Relaxed structures from a DFT study of Si vacancy in HfSi (Pnma)

They can include metastable forms and reference structures, such as a clean host or a free molecule. Learned potentials proposed many of the starting structures, and made any amorphous part.

A periodic cell (Hf48Si47), relaxed in r2SCAN:
95
Lattice="6.8676 0 10.4524 6.8676 0 -10.4524 6.8676 11.3133 0" pbc="T T T"
Si 13.453 10.381 -8.553
Hf 11.509 8.485 -8.494
Hf 9.12 2.813 -7.18
Hf 9.096 6.6 -7.176
Si 7.207 0.943 -7.085
Si 14.049 8.502 -7.105
Si 10.592 8.493 -5.955
Hf 5.657 2.819 -5.883
Si 10.588 4.7 -5.935
Hf 12.526 6.602 -5.883
Hf 12.525 10.379 -5.883
Hf 8.054 0.942 -4.563
Si 10.049 2.749 -4.581
Hf 8.086 4.699 -4.56
Hf 14.954 8.499 -4.56
Si 16.916 10.449 -4.582
Si 10.008 6.602 -4.503
Si 10.001 10.375 -4.501
Hf 4.634 0.943 -3.267
Hf 11.517 0.942 -3.26
Si 6.572 2.825 -3.343
Hf 11.497 4.711 -3.269
Si 6.572 6.595 -3.344
Si 13.439 6.603 -3.344
Hf 11.502 8.487 -3.271
Si 13.439 10.373 -3.343
Hf 9.104 2.835 -1.97
Hf 9.099 6.595 -1.959
Hf 15.966 6.603 -1.959
Hf 9.097 10.369 -1.961
Hf 15.971 10.363 -1.97
Si 7.168 0.942 -1.89
Si 7.16 4.712 -1.884
Si 14.028 4.716 -1.886
Si 7.161 8.481 -1.886
Si 14.027 8.487 -1.884
Si 3.725 0.942 -0.729
Si 10.594 0.942 -0.736
Hf 5.662 2.821 -0.655
Hf 12.535 2.827 -0.651
Si 3.728 4.714 -0.728
Si 10.596 4.713 -0.726
Hf 5.666 6.599 -0.653
Hf 12.533 6.599 -0.653
Si 10.595 8.484 -0.727
Si 17.463 8.485 -0.726
Hf 12.529 10.376 -0.655
Hf 19.403 10.371 -0.651
Hf 1.212 0.943 0.656
Hf 8.073 0.942 0.656
Si 3.143 2.828 0.722
Si 10.007 2.826 0.724
Hf 8.069 4.715 0.659
Hf 14.938 4.709 0.66
Si 10.007 6.6 0.731
Si 16.874 6.599 0.731
Hf 8.07 8.489 0.66
Hf 14.937 8.483 0.658
Si 10.01 10.37 0.722
Si 16.874 10.372 0.724
Hf 4.634 0.942 1.94
Si 6.574 2.829 1.88
Si 13.452 2.818 1.899
Si 6.576 6.601 1.893
Si 13.444 6.597 1.893
Si 13.441 10.369 1.88
Hf 11.502 0.943 1.957
Hf 4.637 4.709 1.965
Hf 11.509 4.713 1.959
Hf 11.505 8.489 1.965
Si 7.121 0.942 3.339
Hf 9.088 2.82 3.265
Si 14.05 4.696 3.347
Hf 9.096 6.598 3.276
Hf 9.119 10.384 3.272
Hf 15.956 10.378 3.265
Si 7.157 4.708 3.352
Si 14.024 8.491 3.351
Si 10.586 0.942 4.495
Si 10.592 4.705 4.498
Si 10.588 8.498 4.517
Hf 5.654 2.822 4.563
Hf 12.526 6.596 4.569
Hf 12.521 10.376 4.563
Hf 8.05 0.942 5.875
Hf 8.069 4.715 5.882
Si 10.008 6.596 5.949
Hf 14.936 8.483 5.881
Si 10.001 2.823 5.951
Si 6.568 2.834 7.11
Si 13.435 10.364 7.11
Hf 11.503 4.71 7.182
Hf 11.497 8.487 7.183
Hf 9.097 2.829 8.491
Si 7.16 0.943 8.564
